Relaxed structures from a DFT study of O at the Σ3 (111)[1-10] symmetric tilt grain boundary in bcc Mo

They can include metastable forms and reference structures, such as a clean host or a free molecule. Learned potentials proposed many of the starting structures, and made any amorphous part.

A periodic cell (Mo120O), relaxed in r2SCAN with the first 20 atoms held:
121
Lattice="8.9117 0 0 4.4559 7.7178 0 0 0 27.8113" pbc="T T T"
Mo 3.343 1.931 0.007
Mo 7.799 1.931 0.007
Mo 5.571 5.79 0.007
Mo 10.027 5.79 0.007
Mo 1.059 0.777 1.217
Mo 5.514 0.777 1.217
Mo 3.287 4.636 1.217
Mo 7.742 4.636 1.217
Mo 5.517 3.34 1.918
Mo 9.973 3.34 1.918
Mo 7.745 7.199 1.918
Mo 12.201 7.199 1.918
Mo 5.622 3.091 25.906
Mo 10.078 3.091 25.906
Mo 7.85 6.95 25.906
Mo 12.306 6.95 25.906
Mo 1.17 0.511 26.603
Mo 5.626 0.511 26.603
Mo 3.398 4.37 26.603
Mo 7.854 4.37 26.603
Mo 3.289 2.057 2.854
Mo 7.745 2.056 2.853
Mo 5.517 5.915 2.854
Mo 9.973 5.915 2.855
Mo 1.069 0.758 3.784
Mo 5.524 0.758 3.786
Mo 3.296 4.616 3.785
Mo 7.752 4.616 3.786
Mo 5.524 3.332 4.672
Mo 9.979 3.332 4.671
Mo 7.752 7.191 4.671
Mo 12.208 7.192 4.672
Mo 3.298 2.039 5.575
Mo 7.755 2.038 5.575
Mo 5.526 5.897 5.573
Mo 9.983 5.897 5.572
Mo 1.074 0.748 6.493
Mo 5.528 0.747 6.491
Mo 3.302 4.607 6.492
Mo 7.758 4.608 6.491
Mo 5.535 3.316 7.398
Mo 9.989 3.318 7.399
Mo 7.764 7.174 7.393
Mo 12.216 7.174 7.399
Mo 3.305 2.027 8.314
Mo 7.761 2.027 8.314
Mo 5.533 5.886 8.312
Mo 9.994 5.884 8.315
Mo 1.079 0.736 9.216
Mo 5.537 0.736 9.221
Mo 3.315 4.588 9.221
Mo 7.765 4.592 9.22
Mo 5.537 3.3 10.108
Mo 9.993 3.287 10.108
Mo 7.761 7.162 10.095
Mo 12.231 7.165 10.108
Mo 3.316 2.009 11.045
Mo 7.77 2.01 11.039
Mo 5.543 5.87 11.035
Mo 10.017 5.858 11.02
Mo 1.065 0.725 11.99
Mo 5.542 0.719 11.967
Mo 3.314 4.572 11.968
Mo 7.772 4.571 11.962
Mo 7.867 7.087 12.629
Mo 5.528 3.307 12.697
Mo 9.977 3.309 12.692
Mo 12.19 7.149 12.685
O 1.947 0.167 13.914
Mo 7.787 1.934 13.916
Mo 3.303 1.956 13.919
Mo 5.527 5.807 13.91
Mo 10.031 5.784 13.909
Mo 5.569 3.145 15.133
Mo 10.023 3.186 15.146
Mo 12.233 7.004 15.138
Mo 7.882 6.971 15.155
Mo 1.094 0.596 15.846
Mo 7.814 4.439 15.85
Mo 5.584 0.568 15.858
Mo 3.363 4.431 15.861
Mo 3.367 1.848 16.79
Mo 7.822 1.849 16.788
Mo 5.597 5.707 16.78
Mo 10.057 5.705 16.795
Mo 5.595 3.135 17.715
Mo 10.049 3.126 17.719
Mo 7.814 6.996 17.718
Mo 12.287 6.998 17.719
Mo 1.143 0.553 18.611
Mo 5.601 0.552 18.603
Mo 3.377 4.41 18.601
Mo 7.828 4.412 18.602
Mo 3.375 1.837 19.509
Mo 7.83 1.838 19.509
Mo 5.603 5.694 19.508
Mo 10.061 5.694 19.507
Mo 5.608 3.114 20.424
Mo 10.065 3.117 20.425
Mo 7.838 6.972 20.427
Mo 12.29 6.972 20.425
Mo 1.154 0.537 21.328
Mo 5.609 0.536 21.331
Mo 3.383 4.396 21.33
Mo 7.838 4.397 21.33
Mo 3.387 1.814 22.248
Mo 7.843 1.814 22.248
Mo 5.615 5.673 22.248
Mo 10.071 5.673 22.249
Mo 5.617 3.097 23.151
Mo 10.072 3.097 23.151
Mo 7.845 6.956 23.152
Mo 12.301 6.956 23.151
Mo 1.161 0.528 24.039
Mo 5.618 0.528 24.037
Mo 3.389 4.387 24.037
Mo 7.845 4.387 24.037
Mo 3.395 1.8 24.968
Mo 7.85 1.8 24.968
Mo 5.623 5.658 24.968
Mo 10.078 5.659 24.968

A periodic cell (Mo120O), relaxed in r2SCAN with the first 20 atoms held:
121
Lattice="8.9117 0 0 4.4559 7.7178 0 0 0 27.8113" pbc="T T T"
Mo 3.343 1.931 0.007
Mo 7.799 1.931 0.007
Mo 5.571 5.79 0.007
Mo 10.027 5.79 0.007
Mo 1.059 0.777 1.217
Mo 5.514 0.777 1.217
Mo 3.287 4.636 1.217
Mo 7.742 4.636 1.217
Mo 5.517 3.34 1.918
Mo 9.973 3.34 1.918
Mo 7.745 7.199 1.918
Mo 12.201 7.199 1.918
Mo 5.622 3.091 25.906
Mo 10.078 3.091 25.906
Mo 7.85 6.95 25.906
Mo 12.306 6.95 25.906
Mo 1.17 0.511 26.603
Mo 5.626 0.511 26.603
Mo 3.398 4.37 26.603
Mo 7.854 4.37 26.603
Mo 3.288 2.055 2.854
Mo 7.743 2.055 2.854
Mo 5.516 5.914 2.853
Mo 9.972 5.914 2.855
Mo 1.065 0.755 3.783
Mo 5.522 0.756 3.786
Mo 3.294 4.614 3.785
Mo 7.75 4.614 3.785
Mo 5.52 3.33 4.671
Mo 9.976 3.33 4.671
Mo 7.747 7.188 4.672
Mo 12.205 7.188 4.671
Mo 3.293 2.034 5.573
Mo 7.75 2.035 5.574
Mo 5.522 5.895 5.573
Mo 9.977 5.894 5.572
Mo 1.068 0.743 6.494
Mo 5.524 0.743 6.492
Mo 3.295 4.601 6.491
Mo 7.753 4.601 6.492
Mo 5.526 3.311 7.397
Mo 9.982 3.315 7.395
Mo 7.756 7.169 7.398
Mo 12.208 7.169 7.398
Mo 3.301 2.018 8.314
Mo 7.755 2.018 8.315
Mo 5.528 5.875 8.313
Mo 9.984 5.88 8.315
Mo 1.073 0.723 9.211
Mo 5.53 0.728 9.222
Mo 3.3 4.583 9.22
Mo 7.757 4.582 9.22
Mo 5.533 3.287 10.107
Mo 9.988 3.277 10.105
Mo 7.753 7.148 10.103
Mo 12.224 7.149 10.104
Mo 3.305 2 11.035
Mo 7.761 2.001 11.041
Mo 5.533 5.859 11.033
Mo 9.989 5.865 11.028
Mo 1.081 0.654 11.974
Mo 5.537 0.703 11.96
Mo 3.303 4.557 11.966
Mo 7.771 4.553 11.971
Mo 5.532 3.258 12.689
Mo 9.997 3.343 12.67
Mo 7.788 7.092 12.678
Mo 12.201 7.095 12.683
O 1.116 1.602 13.908
Mo 3.348 1.88 13.909
Mo 7.791 1.88 13.913
Mo 5.569 5.779 13.909
Mo 10.024 5.795 13.916
Mo 5.606 3.125 15.125
Mo 7.839 6.978 15.131
Mo 12.272 6.974 15.136
Mo 10.054 3.264 15.196
Mo 1.145 0.553 15.835
Mo 5.601 0.576 15.858
Mo 3.377 4.432 15.858
Mo 7.826 4.436 15.861
Mo 3.377 1.859 16.782
Mo 7.834 1.858 16.787
Mo 5.605 5.717 16.785
Mo 10.062 5.738 16.805
Mo 5.607 3.137 17.716
Mo 10.063 3.132 17.73
Mo 7.823 7.003 17.715
Mo 12.301 7.002 17.716
Mo 1.154 0.558 18.609
Mo 5.609 0.567 18.603
Mo 3.384 4.418 18.603
Mo 7.836 4.419 18.604
Mo 3.384 1.842 19.51
Mo 7.839 1.842 19.511
Mo 5.612 5.701 19.509
Mo 10.068 5.706 19.508
Mo 5.614 3.124 20.426
Mo 10.069 3.127 20.432
Mo 7.843 6.981 20.424
Mo 12.295 6.981 20.424
Mo 1.16 0.543 21.33
Mo 5.615 0.543 21.331
Mo 3.387 4.401 21.331
Mo 7.845 4.402 21.332
Mo 3.39 1.819 22.248
Mo 7.846 1.819 22.249
Mo 5.618 5.68 22.248
Mo 10.074 5.681 22.251
Mo 5.62 3.101 23.152
Mo 10.076 3.102 23.152
Mo 7.847 6.96 23.151
Mo 12.305 6.96 23.151
Mo 1.164 0.531 24.039
Mo 5.619 0.532 24.037
Mo 3.392 4.39 24.038
Mo 7.847 4.39 24.038
Mo 3.397 1.801 24.968
Mo 7.852 1.802 24.968
Mo 5.624 5.661 24.969
Mo 10.08 5.661 24.968

A periodic cell (Mo120O), relaxed in r2SCAN with the first 20 atoms held:
121
Lattice="8.9117 0 0 4.4559 7.7178 0 0 0 27.8113" pbc="T T T"
Mo 3.343 1.931 0.007
Mo 7.799 1.931 0.007
Mo 5.571 5.79 0.007
Mo 10.027 5.79 0.007
Mo 1.059 0.777 1.217
Mo 5.514 0.777 1.217
Mo 3.287 4.636 1.217
Mo 7.742 4.636 1.217
Mo 5.517 3.34 1.918
Mo 9.973 3.34 1.918
Mo 7.745 7.199 1.918
Mo 12.201 7.199 1.918
Mo 5.622 3.091 25.906
Mo 10.078 3.091 25.906
Mo 7.85 6.95 25.906
Mo 12.306 6.95 25.906
Mo 1.17 0.511 26.603
Mo 5.626 0.511 26.603
Mo 3.398 4.37 26.603
Mo 7.854 4.37 26.603
Mo 3.287 2.058 2.854
Mo 7.743 2.058 2.854
Mo 5.515 5.917 2.855
Mo 9.971 5.916 2.854
Mo 1.065 0.76 3.786
Mo 5.521 0.761 3.784
Mo 3.293 4.619 3.785
Mo 7.748 4.618 3.786
Mo 5.519 3.335 4.672
Mo 9.975 3.336 4.672
Mo 7.747 7.195 4.671
Mo 12.203 7.195 4.673
Mo 3.292 2.043 5.575
Mo 7.747 2.042 5.575
Mo 5.519 5.901 5.573
Mo 9.976 5.902 5.573
Mo 1.068 0.752 6.492
Mo 5.523 0.753 6.494
Mo 3.295 4.611 6.493
Mo 7.751 4.613 6.492
Mo 5.523 3.324 7.399
Mo 9.978 3.322 7.399
Mo 7.75 7.179 7.394
Mo 12.209 7.179 7.398
Mo 3.3 2.033 8.316
Mo 7.756 2.034 8.315
Mo 5.524 5.89 8.315
Mo 9.983 5.892 8.313
Mo 1.073 0.743 9.221
Mo 5.53 0.743 9.214
Mo 3.296 4.596 9.221
Mo 7.755 4.599 9.22
Mo 5.533 3.295 10.108
Mo 9.991 3.307 10.109
Mo 7.766 7.17 10.1
Mo 12.21 7.172 10.107
Mo 3.302 2.017 11.046
Mo 7.76 2.018 11.038
Mo 5.519 5.869 11.024
Mo 9.988 5.878 11.032
Mo 1.089 0.725 11.972
Mo 5.569 0.737 11.985
Mo 3.312 4.579 11.967
Mo 7.765 4.582 11.963
Mo 7.687 7.1 12.646
Mo 5.56 3.318 12.692
Mo 10.006 3.317 12.696
Mo 12.265 7.154 12.68
O 4.738 0.165 13.912
Mo 7.807 1.933 13.913
Mo 3.382 1.956 13.917
Mo 5.564 5.783 13.913
Mo 10.069 5.803 13.907
Mo 10.088 3.134 15.129
Mo 5.634 3.175 15.145
Mo 12.326 6.999 15.132
Mo 7.757 6.957 15.17
Mo 5.641 0.585 15.839
Mo 7.843 4.429 15.849
Mo 1.155 0.562 15.86
Mo 3.38 4.423 15.856
Mo 3.385 1.84 16.791
Mo 7.84 1.84 16.787
Mo 5.6 5.693 16.798
Mo 10.066 5.699 16.776
Mo 5.617 3.118 17.717
Mo 10.07 3.127 17.715
Mo 7.85 6.987 17.722
Mo 12.289 6.99 17.716
Mo 1.159 0.544 18.603
Mo 5.618 0.545 18.609
Mo 3.382 4.403 18.602
Mo 7.845 4.404 18.602
Mo 3.39 1.83 19.509
Mo 7.846 1.83 19.508
Mo 5.615 5.687 19.508
Mo 10.073 5.688 19.507
Mo 5.616 3.111 20.424
Mo 10.072 3.107 20.424
Mo 7.842 6.966 20.428
Mo 12.302 6.966 20.424
Mo 1.165 0.531 21.331
Mo 5.62 0.531 21.328
Mo 3.391 4.391 21.329
Mo 7.848 4.392 21.33
Mo 3.393 1.81 22.248
Mo 7.848 1.809 22.247
Mo 5.62 5.668 22.249
Mo 10.076 5.669 22.247
Mo 5.623 3.093 23.15
Mo 10.078 3.094 23.151
Mo 7.85 6.952 23.151
Mo 12.306 6.953 23.151
Mo 1.165 0.526 24.037
Mo 5.621 0.525 24.039
Mo 3.393 4.384 24.037
Mo 7.849 4.385 24.037
Mo 3.397 1.798 24.968
Mo 7.853 1.799 24.969
Mo 5.625 5.657 24.967
Mo 10.081 5.657 24.969

A periodic cell (Mo120O), relaxed in r2SCAN with the first 20 atoms held:
121
Lattice="8.9117 0 0 4.4559 7.7178 0 0 0 27.8113" pbc="T T T"
Mo 3.343 1.931 0.007
Mo 7.799 1.931 0.007
Mo 5.571 5.79 0.007
Mo 10.027 5.79 0.007
Mo 1.059 0.777 1.217
Mo 5.514 0.777 1.217
Mo 3.287 4.636 1.217
Mo 7.742 4.636 1.217
Mo 5.517 3.34 1.918
Mo 9.973 3.34 1.918
Mo 7.745 7.199 1.918
Mo 12.201 7.199 1.918
Mo 5.622 3.091 25.906
Mo 10.078 3.091 25.906
Mo 7.85 6.95 25.906
Mo 12.306 6.95 25.906
Mo 1.17 0.511 26.603
Mo 5.626 0.511 26.603
Mo 3.398 4.37 26.603
Mo 7.854 4.37 26.603
Mo 3.289 2.056 2.852
Mo 7.743 2.055 2.852
Mo 5.516 5.913 2.853
Mo 9.973 5.914 2.852
Mo 1.067 0.755 3.783
Mo 5.523 0.755 3.786
Mo 3.295 4.613 3.786
Mo 7.751 4.614 3.786
Mo 5.522 3.328 4.67
Mo 9.977 3.328 4.668
Mo 7.75 7.188 4.668
Mo 12.205 7.188 4.668
Mo 3.295 2.034 5.574
Mo 7.752 2.034 5.574
Mo 5.524 5.893 5.573
Mo 9.979 5.892 5.574
Mo 1.071 0.741 6.492
Mo 5.527 0.74 6.492
Mo 3.298 4.601 6.49
Mo 7.755 4.6 6.491
Mo 5.529 3.308 7.398
Mo 9.985 3.313 7.402
Mo 7.761 7.166 7.398
Mo 12.209 7.166 7.398
Mo 3.302 2.018 8.31
Mo 7.76 2.018 8.311
Mo 5.531 5.875 8.31
Mo 9.987 5.873 8.316
Mo 1.076 0.725 9.201
Mo 5.534 0.721 9.225
Mo 3.303 4.583 9.223
Mo 7.763 4.582 9.223
Mo 5.537 3.284 10.098
Mo 9.992 3.279 10.118
Mo 7.764 7.146 10.107
Mo 12.221 7.147 10.109
Mo 3.306 2 11.029
Mo 7.768 2 11.033
Mo 5.538 5.85 11.027
Mo 9.996 5.846 11.052
Mo 1.088 0.672 11.938
Mo 5.542 0.687 11.953
Mo 3.304 4.563 11.957
Mo 7.779 4.561 11.959
Mo 5.538 3.279 12.672
Mo 7.774 7.127 12.703
Mo 12.229 7.131 12.712
Mo 9.999 3.254 12.759
Mo 3.362 1.921 13.851
Mo 7.769 1.922 13.858
Mo 5.566 5.772 13.876
Mo 10.022 5.775 13.92
Mo 1.117 0.575 14.665
Mo 5.595 3.117 15.132
Mo 10.047 3.237 15.211
Mo 7.873 6.963 15.171
Mo 12.215 6.958 15.179
Mo 5.593 0.593 15.862
Mo 3.395 4.426 15.852
Mo 7.796 4.43 15.85
O 1.14 1.517 16.616
Mo 3.343 1.813 16.737
Mo 7.855 1.811 16.738
Mo 5.599 5.715 16.755
Mo 10.053 5.716 16.802
Mo 5.602 3.137 17.713
Mo 7.845 6.961 17.728
Mo 12.272 6.96 17.728
Mo 10.059 3.238 17.812
Mo 1.15 0.527 18.567
Mo 5.605 0.569 18.598
Mo 3.387 4.407 18.61
Mo 7.823 4.407 18.609
Mo 3.386 1.842 19.501
Mo 7.83 1.842 19.501
Mo 5.608 5.712 19.503
Mo 10.064 5.727 19.534
Mo 5.61 3.117 20.422
Mo 10.066 3.121 20.434
Mo 7.835 6.982 20.423
Mo 12.298 6.983 20.423
Mo 1.157 0.544 21.317
Mo 5.613 0.553 21.334
Mo 3.389 4.404 21.335
Mo 7.836 4.404 21.335
Mo 3.388 1.82 22.247
Mo 7.844 1.82 22.248
Mo 5.616 5.681 22.245
Mo 10.072 5.684 22.25
Mo 5.619 3.106 23.152
Mo 10.074 3.103 23.158
Mo 7.844 6.965 23.15
Mo 12.304 6.964 23.15
Mo 1.162 0.535 24.04
Mo 5.618 0.534 24.036
Mo 3.39 4.393 24.038
Mo 7.846 4.392 24.038
Mo 3.397 1.803 24.969
Mo 7.85 1.803 24.969
Mo 5.623 5.663 24.97
Mo 10.08 5.662 24.97

A periodic cell (Mo120O), relaxed in r2SCAN with the first 20 atoms held:
121
Lattice="8.9117 0 0 4.4559 7.7178 0 0 0 27.8113" pbc="T T T"
Mo 3.343 1.931 0.007
Mo 7.799 1.931 0.007
Mo 5.571 5.79 0.007
Mo 10.027 5.79 0.007
Mo 1.059 0.777 1.217
Mo 5.514 0.777 1.217
Mo 3.287 4.636 1.217
Mo 7.742 4.636 1.217
Mo 5.517 3.34 1.918
Mo 9.973 3.34 1.918
Mo 7.745 7.199 1.918
Mo 12.201 7.199 1.918
Mo 5.622 3.091 25.906
Mo 10.078 3.091 25.906
Mo 7.85 6.95 25.906
Mo 12.306 6.95 25.906
Mo 1.17 0.511 26.603
Mo 5.626 0.511 26.603
Mo 3.398 4.37 26.603
Mo 7.854 4.37 26.603
Mo 3.287 2.057 2.853
Mo 7.746 2.057 2.853
Mo 5.516 5.917 2.853
Mo 9.972 5.917 2.852
Mo 1.067 0.758 3.787
Mo 5.522 0.76 3.783
Mo 3.294 4.617 3.785
Mo 7.751 4.618 3.785
Mo 5.521 3.332 4.664
Mo 9.977 3.335 4.67
Mo 7.752 7.194 4.672
Mo 12.203 7.194 4.672
Mo 3.296 2.037 5.574
Mo 7.751 2.037 5.574
Mo 5.523 5.899 5.571
Mo 9.979 5.897 5.577
Mo 5.526 0.746 6.503
Mo 1.07 0.754 6.488
Mo 3.295 4.606 6.487
Mo 7.757 4.606 6.487
Mo 5.529 3.313 7.39
Mo 9.984 3.309 7.402
Mo 7.76 7.172 7.399
Mo 12.209 7.172 7.398
Mo 3.297 2.021 8.322
Mo 7.764 2.021 8.322
Mo 5.53 5.904 8.291
Mo 9.987 5.89 8.317
Mo 1.077 0.735 9.223
Mo 3.298 4.572 9.214
Mo 7.768 4.572 9.215
Mo 5.532 0.694 9.252
Mo 5.535 3.386 10.022
Mo 9.992 3.292 10.109
Mo 7.752 7.11 10.092
Mo 12.23 7.11 10.091
Mo 5.541 5.848 11.024
Mo 3.341 1.957 11.085
Mo 7.738 1.955 11.085
Mo 9.995 5.852 11.066
O 5.542 1.649 11.209
Mo 1.089 0.721 11.947
Mo 3.295 4.543 11.973
Mo 7.789 4.547 11.974
Mo 7.709 7.069 12.636
Mo 12.301 7.065 12.627
Mo 9.998 3.238 12.689
Mo 5.546 3.324 12.65
Mo 5.563 0.601 13.146
Mo 5.569 5.769 13.914
Mo 10.025 5.758 13.938
Mo 3.314 1.901 13.977
Mo 7.826 1.903 13.971
Mo 5.592 3.147 15.098
Mo 7.827 7.005 15.103
Mo 12.264 7.008 15.095
Mo 10.051 3.141 15.151
Mo 1.138 0.553 15.872
Mo 5.591 0.56 15.884
Mo 3.372 4.433 15.867
Mo 7.816 4.432 15.867
Mo 3.373 1.85 16.798
Mo 7.823 1.85 16.795
Mo 5.596 5.705 16.774
Mo 10.053 5.704 16.787
Mo 5.6 3.128 17.712
Mo 10.055 3.131 17.727
Mo 7.83 6.992 17.712
Mo 12.28 6.993 17.71
Mo 1.147 0.549 18.599
Mo 5.603 0.553 18.624
Mo 3.376 4.413 18.6
Mo 7.831 4.413 18.601
Mo 3.378 1.837 19.514
Mo 7.833 1.836 19.513
Mo 5.605 5.694 19.507
Mo 10.062 5.694 19.511
Mo 5.608 3.12 20.424
Mo 10.064 3.113 20.424
Mo 7.832 6.972 20.424
Mo 12.296 6.972 20.423
Mo 1.155 0.536 21.331
Mo 5.611 0.536 21.33
Mo 3.384 4.397 21.332
Mo 7.838 4.397 21.332
Mo 3.387 1.814 22.248
Mo 7.842 1.815 22.248
Mo 5.614 5.673 22.248
Mo 10.07 5.674 22.248
Mo 5.618 3.097 23.155
Mo 10.073 3.097 23.153
Mo 7.845 6.957 23.155
Mo 12.301 6.957 23.154
Mo 1.161 0.528 24.036
Mo 5.617 0.528 24.04
Mo 3.389 4.387 24.036
Mo 7.845 4.387 24.037
Mo 3.394 1.801 24.971
Mo 7.852 1.8 24.97
Mo 5.622 5.659 24.97
Mo 10.079 5.658 24.97

A periodic cell (Mo120O), relaxed in r2SCAN with the first 20 atoms held:
121
Lattice="8.9117 0 0 4.4559 7.7178 0 0 0 27.8113" pbc="T T T"
Mo 3.343 1.931 0.007
Mo 7.799 1.931 0.007
Mo 5.571 5.79 0.007
Mo 10.027 5.79 0.007
Mo 1.059 0.777 1.217
Mo 5.514 0.777 1.217
Mo 3.287 4.636 1.217
Mo 7.742 4.636 1.217
Mo 5.517 3.34 1.918
Mo 9.973 3.34 1.918
Mo 7.745 7.199 1.918
Mo 12.201 7.199 1.918
Mo 5.622 3.091 25.906
Mo 10.078 3.091 25.906
Mo 7.85 6.95 25.906
Mo 12.306 6.95 25.906
Mo 1.17 0.511 26.603
Mo 5.626 0.511 26.603
Mo 3.398 4.37 26.603
Mo 7.854 4.37 26.603
Mo 3.287 2.056 2.852
Mo 7.744 2.056 2.852
Mo 5.516 5.916 2.852
Mo 9.97 5.916 2.853
Mo 1.065 0.757 3.787
Mo 5.521 0.758 3.786
Mo 3.293 4.617 3.783
Mo 7.749 4.617 3.786
Mo 5.519 3.332 4.668
Mo 9.976 3.332 4.668
Mo 7.747 7.19 4.67
Mo 12.203 7.19 4.668
Mo 3.293 2.039 5.574
Mo 7.748 2.038 5.574
Mo 5.521 5.897 5.574
Mo 9.976 5.897 5.574
Mo 1.066 0.747 6.491
Mo 5.524 0.747 6.491
Mo 3.295 4.606 6.492
Mo 7.751 4.605 6.491
Mo 5.53 3.314 7.399
Mo 9.977 3.314 7.399
Mo 7.752 7.176 7.398
Mo 12.209 7.179 7.4
Mo 3.299 2.025 8.31
Mo 7.754 2.025 8.316
Mo 5.526 5.884 8.31
Mo 9.982 5.884 8.311
Mo 1.068 0.734 9.225
Mo 5.53 0.733 9.223
Mo 3.301 4.591 9.2
Mo 7.756 4.59 9.223
Mo 5.527 3.3 10.111
Mo 9.988 3.298 10.111
Mo 7.758 7.157 10.096
Mo 12.214 7.151 10.114
Mo 3.305 2.01 11.026
Mo 5.53 5.866 11.03
Mo 9.984 5.869 11.034
Mo 7.756 2.007 11.05
Mo 3.295 4.572 11.939
Mo 1.066 0.719 11.954
Mo 5.543 0.717 11.957
Mo 7.762 4.563 11.956
Mo 5.537 3.283 12.727
Mo 9.994 3.288 12.718
Mo 7.767 7.144 12.67
Mo 12.217 7.127 12.73
Mo 3.307 1.927 13.847
Mo 7.784 1.942 13.917
Mo 5.565 5.832 13.854
Mo 10.004 5.809 13.885
Mo 3.303 4.52 14.678
Mo 7.789 7.038 15.132
Mo 5.644 3.133 15.174
Mo 9.973 3.139 15.184
Mo 12.261 7.119 15.198
Mo 7.824 4.47 15.845
Mo 1.16 0.58 15.877
Mo 5.571 0.576 15.85
O 4.186 3.972 16.616
Mo 3.351 1.911 16.739
Mo 5.548 5.72 16.741
Mo 7.825 1.872 16.802
Mo 10.051 5.726 16.757
Mo 10.018 3.153 17.73
Mo 7.83 7.003 17.713
Mo 12.258 7.032 17.732
Mo 5.687 3.095 17.801
Mo 1.158 0.559 18.602
Mo 5.592 0.564 18.61
Mo 3.35 4.436 18.57
Mo 7.829 4.435 18.608
Mo 3.379 1.84 19.5
Mo 7.858 1.833 19.532
Mo 5.612 5.707 19.501
Mo 10.074 5.699 19.504
Mo 5.612 3.123 20.432
Mo 10.07 3.125 20.424
Mo 7.836 6.985 20.422
Mo 12.295 6.978 20.425
Mo 1.168 0.539 21.335
Mo 5.613 0.539 21.335
Mo 3.386 4.403 21.32
Mo 7.846 4.405 21.335
Mo 3.39 1.822 22.248
Mo 5.616 5.679 22.247
Mo 10.074 5.679 22.245
Mo 7.848 1.82 22.25
Mo 5.621 3.101 23.158
Mo 10.08 3.101 23.151
Mo 7.851 6.958 23.152
Mo 12.307 6.957 23.151
Mo 1.165 0.532 24.036
Mo 5.62 0.531 24.038
Mo 3.394 4.389 24.04
Mo 7.848 4.39 24.038
Mo 3.397 1.801 24.97
Mo 7.854 1.8 24.97
Mo 5.626 5.661 24.97
Mo 10.082 5.66 24.97

A periodic cell (Mo120O), relaxed in r2SCAN with the first 20 atoms held:
121
Lattice="8.9117 0 0 4.4559 7.7178 0 0 0 27.8113" pbc="T T T"
Mo 3.343 1.931 0.007
Mo 7.799 1.931 0.007
Mo 5.571 5.79 0.007
Mo 10.027 5.79 0.007
Mo 1.059 0.777 1.217
Mo 5.514 0.777 1.217
Mo 3.287 4.636 1.217
Mo 7.742 4.636 1.217
Mo 5.517 3.34 1.918
Mo 9.973 3.34 1.918
Mo 7.745 7.199 1.918
Mo 12.201 7.199 1.918
Mo 5.622 3.091 25.906
Mo 10.078 3.091 25.906
Mo 7.85 6.95 25.906
Mo 12.306 6.95 25.906
Mo 1.17 0.511 26.603
Mo 5.626 0.511 26.603
Mo 3.398 4.37 26.603
Mo 7.854 4.37 26.603
Mo 3.289 2.056 2.852
Mo 7.745 2.056 2.852
Mo 5.517 5.915 2.853
Mo 9.973 5.915 2.852
Mo 1.069 0.757 3.787
Mo 5.523 0.757 3.787
Mo 3.296 4.617 3.783
Mo 7.752 4.616 3.786
Mo 5.524 3.331 4.668
Mo 9.98 3.332 4.667
Mo 7.752 7.19 4.67
Mo 12.207 7.19 4.668
Mo 3.298 2.038 5.574
Mo 7.754 2.037 5.574
Mo 5.526 5.896 5.574
Mo 9.982 5.895 5.574
Mo 1.073 0.746 6.491
Mo 5.531 0.746 6.491
Mo 3.303 4.605 6.492
Mo 7.758 4.603 6.491
Mo 5.537 3.312 7.398
Mo 9.985 3.312 7.401
Mo 7.762 7.174 7.398
Mo 12.217 7.178 7.4
Mo 3.307 2.023 8.31
Mo 7.765 2.023 8.316
Mo 5.536 5.883 8.31
Mo 9.992 5.882 8.311
Mo 1.081 0.731 9.223
Mo 5.541 0.731 9.226
Mo 3.308 4.589 9.2
Mo 7.767 4.589 9.223
Mo 5.542 3.296 10.108
Mo 10.003 3.299 10.114
Mo 12.226 7.149 10.113
Mo 7.772 7.154 10.097
Mo 3.314 2.009 11.025
Mo 5.547 5.867 11.031
Mo 10.001 5.864 11.034
Mo 7.78 2.005 11.05
Mo 3.339 4.57 11.938
Mo 1.084 0.716 11.955
Mo 5.561 0.716 11.954
Mo 7.779 4.56 11.957
Mo 5.554 3.282 12.707
Mo 10.011 3.283 12.741
Mo 7.767 7.144 12.671
Mo 12.236 7.126 12.729
Mo 3.37 1.924 13.846
Mo 7.808 1.941 13.917
Mo 5.586 5.808 13.879
Mo 10.023 5.827 13.861
Mo 3.393 4.52 14.672
Mo 7.859 7.035 15.132
Mo 5.665 3.142 15.174
Mo 9.995 3.128 15.189
Mo 12.297 7.118 15.197
Mo 7.823 4.468 15.845
Mo 1.171 0.571 15.852
Mo 5.581 0.581 15.872
O 2.557 3.971 16.617
Mo 3.396 1.909 16.738
Mo 10.111 5.72 16.741
Mo 7.831 1.871 16.802
Mo 5.605 5.723 16.756
Mo 5.646 3.15 17.729
Mo 7.836 7.002 17.712
Mo 12.317 7.03 17.731
Mo 9.975 3.092 17.806
Mo 1.166 0.561 18.61
Mo 5.6 0.558 18.601
Mo 3.408 4.433 18.567
Mo 7.84 4.434 18.607
Mo 3.384 1.838 19.5
Mo 7.817 1.831 19.533
Mo 5.6 5.697 19.503
Mo 10.064 5.706 19.501
Mo 5.609 3.124 20.424
Mo 10.067 3.121 20.433
Mo 7.842 6.983 20.422
Mo 12.296 6.976 20.425
Mo 1.159 0.537 21.335
Mo 5.605 0.537 21.335
Mo 3.387 4.402 21.319
Mo 7.838 4.404 21.335
Mo 3.389 1.821 22.247
Mo 5.616 5.678 22.245
Mo 10.073 5.678 22.247
Mo 7.842 1.818 22.251
Mo 5.614 3.1 23.151
Mo 10.073 3.1 23.157
Mo 7.843 6.957 23.152
Mo 12.3 6.956 23.151
Mo 1.162 0.531 24.038
Mo 5.617 0.531 24.036
Mo 3.388 4.388 24.04
Mo 7.846 4.389 24.038
Mo 3.394 1.8 24.969
Mo 7.85 1.8 24.97
Mo 5.622 5.659 24.97
Mo 10.078 5.661 24.97
